Relaxed structures: Im-3m Nb(110) on P42/mnm Bi2MgO6(100)

6 cells of Nb(110) on 1 of Bi2MgO6(100), with [1-10] along [010]; the film is strained by +3.6% and −1.2% in the plane and −2.0% along its normal. The learned potential PET-MAD placed the film on the substrate, for up to three pairs of terminations. DFT then relaxed up to 6 Å on each side of the interface, with the rest of the substrate held and the rest of the film rigid, and the same atoms of each slab alone.

The interface (Bi20Mg10Nb30O60), relaxed in r2SCAN+rVV10:
120
Lattice="4.826 0 0 0 9.7636 0 0 0 48" pbc="T T F"
O 3.228 0.003 6.601
O 3.101 3.218 6.629
O 3.107 6.549 6.63
Bi 2.489 1.655 7.68
Mg 2.482 4.885 7.664
Bi 2.491 8.113 7.68
O 1.325 0 8.454
O 1.348 3.26 8.534
O 1.346 6.506 8.531
O 3.851 1.59 9.221
O 3.821 4.882 9.179
O 3.849 8.175 9.223
Mg 0.003 0 10.114
Bi 4.823 3.255 10.115
Bi 4.823 6.511 10.113
O 0.953 1.609 11.006
O 0.952 8.155 11.007
O 0.958 4.883 11.051
O 3.371 0 11.583
O 3.345 3.265 11.594
O 3.345 6.498 11.594
Bi 2.413 1.628 12.525
Mg 2.413 4.882 12.525
Bi 2.413 8.135 12.525
O 1.458 0 13.48
O 1.486 3.273 13.452
O 1.486 6.491 13.452
O 3.899 1.609 14.011
O 3.871 4.882 13.983
O 3.899 8.155 14.011
Mg 0 0 14.938
Bi 0 3.253 14.938
Bi 0 6.51 14.938
O 0.927 1.609 15.865
O 0.955 4.882 15.893
O 0.927 8.155 15.865
O 3.368 0 16.396
O 3.34 3.273 16.424
O 3.34 6.491 16.424
Bi 2.413 1.628 17.351
Mg 2.413 4.882 17.351
Bi 2.413 8.135 17.351
O 1.458 0 18.306
O 1.486 3.273 18.278
O 1.486 6.491 18.278
O 3.899 1.609 18.837
O 3.871 4.882 18.809
O 3.899 8.155 18.837
Mg 0 0 19.764
Bi 0 3.253 19.764
Bi 0 6.51 19.764
O 0.927 1.609 20.691
O 0.955 4.882 20.719
O 0.927 8.155 20.691
O 3.368 0 21.223
O 3.34 3.273 21.25
O 3.34 6.491 21.25
Bi 2.413 1.628 22.177
Mg 2.413 4.882 22.177
Bi 2.413 8.135 22.177
O 1.458 0 23.132
O 1.486 3.273 23.104
O 1.486 6.491 23.104
O 3.871 4.882 23.636
O 3.899 1.609 23.663
O 3.899 8.155 23.663
Mg 0 0 24.59
Bi 0 3.253 24.59
Bi 0 6.51 24.59
O 0.894 1.612 25.592
O 0.946 4.883 25.595
O 0.893 8.163 25.584
O 3.373 6.474 26.126
O 3.466 0.003 26.19
O 3.387 3.308 26.152
Bi 2.424 1.664 27.006
Mg 2.437 4.899 27.032
Bi 2.427 8.112 26.981
O 1.598 3.316 28.134
O 1.543 6.485 28.053
O 1.595 9.745 28.146
O 3.942 1.692 28.586
O 3.929 4.973 28.649
O 3.869 8.099 28.606
Mg 4.701 0.003 29.046
Bi 0.042 3.288 29.481
Bi 0.096 6.596 29.524
O 4.686 9.535 31.082
O 2.216 1.396 31.189
O 2.122 4.622 31.256
Nb 0.575 7.934 32.3
Nb 2.942 9.568 32.301
Nb 0.521 1.29 32.393
Nb 2.885 2.963 32.351
Nb 2.962 6.14 32.352
Nb 0.505 4.591 32.551
Nb 2.99 7.862 34.609
Nb 0.559 9.473 34.625
Nb 2.95 1.334 34.663
Nb 0.538 2.973 34.689
Nb 2.97 4.627 34.701
Nb 0.584 6.259 34.655
Nb 0.588 1.35 36.904
Nb 3.001 2.977 36.904
Nb 0.588 4.605 36.904
Nb 3.001 6.232 36.904
Nb 0.588 7.859 36.904
Nb 3.001 9.486 36.904
Nb 3 1.348 39.208
Nb 0.587 2.976 39.208
Nb 3 4.603 39.208
Nb 0.587 6.23 39.208
Nb 3 7.857 39.208
Nb 0.587 9.485 39.208
Nb 0.589 1.344 41.392
Nb 3.002 2.971 41.392
Nb 0.589 4.598 41.392
Nb 3.002 6.225 41.392
Nb 0.589 7.853 41.392
Nb 3.002 9.48 41.392

The strained slab of Im-3m Nb(110) alone (Nb30), relaxed in r2SCAN+rVV10:
30
Lattice="4.826 0 0 0 9.7636 0 0 0 22.4" pbc="T T F"
Nb 4.453 1.529 6.724
Nb 2.041 3.156 6.725
Nb 4.448 4.784 6.724
Nb 2.04 6.41 6.725
Nb 4.45 8.038 6.724
Nb 2.042 9.666 6.725
Nb 2.041 1.534 8.921
Nb 4.453 3.161 8.921
Nb 2.04 4.788 8.921
Nb 4.452 6.415 8.921
Nb 2.04 8.043 8.921
Nb 4.454 9.67 8.921
Nb 4.453 1.539 11.202
Nb 2.04 3.166 11.202
Nb 4.453 4.794 11.202
Nb 2.04 6.421 11.202
Nb 4.453 8.048 11.202
Nb 2.04 9.675 11.202
Nb 2.039 1.537 13.507
Nb 4.452 3.165 13.507
Nb 2.039 4.792 13.507
Nb 4.452 6.419 13.507
Nb 2.039 8.046 13.507
Nb 4.452 9.674 13.507
Nb 4.454 1.533 15.69
Nb 2.041 3.16 15.69
Nb 4.454 4.787 15.69
Nb 2.041 6.414 15.69
Nb 4.454 8.042 15.69
Nb 2.041 9.669 15.69

The interface (Bi20Mg10Nb30O60), relaxed in r2SCAN+rVV10:
120
Lattice="4.826 0 0 0 9.7636 0 0 0 50.4" pbc="T T F"
O 0.417 8.367 7.5
O 4.295 9.166 7.861
O 2.982 6.194 8.063
Bi 2.434 7.954 8.923
Bi 2.457 1.627 9.045
Mg 2.328 4.993 9.454
O 1.436 3.274 9.837
O 1.54 9.762 9.918
O 1.403 6.548 10.104
O 3.96 1.64 10.487
O 3.859 8.112 10.516
O 3.925 4.832 10.551
Mg 0.007 9.736 11.441
Bi 0.037 3.242 11.538
Bi 4.788 6.547 11.555
O 0.978 1.598 12.361
O 0.997 4.881 12.41
O 0.891 8.175 12.47
O 3.352 0.003 12.94
O 3.339 3.256 12.964
O 3.304 6.475 12.988
Bi 2.413 1.628 13.933
Mg 2.413 4.882 13.933
Bi 2.413 8.135 13.933
O 1.458 0 14.888
O 1.486 3.273 14.86
O 1.486 6.491 14.86
O 3.899 1.609 15.419
O 3.871 4.882 15.391
O 3.899 8.155 15.419
Mg 0 0 16.346
Bi 0 3.253 16.346
Bi 0 6.51 16.346
O 0.927 1.609 17.273
O 0.955 4.882 17.301
O 0.927 8.155 17.273
O 3.368 0 17.804
O 3.34 3.273 17.832
O 3.34 6.491 17.832
Bi 2.413 1.628 18.759
Mg 2.413 4.882 18.759
Bi 2.413 8.135 18.759
O 1.458 0 19.714
O 1.486 3.273 19.686
O 1.486 6.491 19.686
O 3.899 1.609 20.245
O 3.871 4.882 20.217
O 3.899 8.155 20.245
Mg 0 0 21.172
Bi 0 3.253 21.172
Bi 0 6.51 21.172
O 0.927 1.609 22.099
O 0.955 4.882 22.127
O 0.927 8.155 22.099
O 3.368 0 22.63
O 3.34 3.273 22.658
O 3.34 6.491 22.658
Bi 2.413 1.628 23.585
Mg 2.413 4.882 23.585
Bi 2.413 8.135 23.585
O 1.458 0 24.54
O 1.486 3.273 24.512
O 1.486 6.491 24.512
O 3.871 4.882 25.043
O 3.899 1.609 25.071
O 3.899 8.155 25.071
Mg 0 0 25.998
Bi 0 3.253 25.998
Bi 0 6.51 25.998
O 0.893 1.604 26.989
O 0.947 4.879 27.001
O 0.897 8.156 26.994
O 3.395 3.3 27.57
O 3.399 6.467 27.587
O 3.436 9.752 27.557
Bi 2.426 1.644 28.376
Bi 2.416 8.106 28.411
Mg 2.412 4.888 28.45
O 1.56 0.012 29.508
O 1.555 3.282 29.465
O 1.497 6.484 29.482
O 3.885 1.616 29.94
O 3.81 8.142 30.086
O 3.844 4.896 30.185
Mg 4.737 0 30.511
Bi 0.032 3.183 30.863
Bi 0.028 6.578 30.961
O 0.34 9.692 32.531
O 2.786 1.586 32.725
O 1.201 4.807 32.805
Nb 2.025 3.147 33.737
Nb 4.474 8.114 33.783
Nb 2.087 9.695 33.802
Nb 4.525 1.466 33.867
Nb 1.99 6.361 33.904
Nb 4.32 4.785 34.068
Nb 2.06 1.518 36.146
Nb 4.437 3.147 36.144
Nb 2.032 8.05 36.131
Nb 4.481 9.656 36.111
Nb 1.994 4.784 36.205
Nb 4.398 6.434 36.154
Nb 4.435 1.527 38.401
Nb 2.022 3.154 38.401
Nb 4.435 4.782 38.401
Nb 2.022 6.409 38.401
Nb 4.435 8.036 38.401
Nb 2.022 9.663 38.401
Nb 2.021 1.525 40.705
Nb 4.434 3.152 40.705
Nb 2.021 4.78 40.705
Nb 4.434 6.407 40.705
Nb 2.021 8.034 40.705
Nb 4.434 9.662 40.705
Nb 4.435 1.52 42.889
Nb 2.022 3.148 42.889
Nb 4.435 4.775 42.889
Nb 2.022 6.402 42.889
Nb 4.435 8.03 42.889
Nb 2.022 9.657 42.889
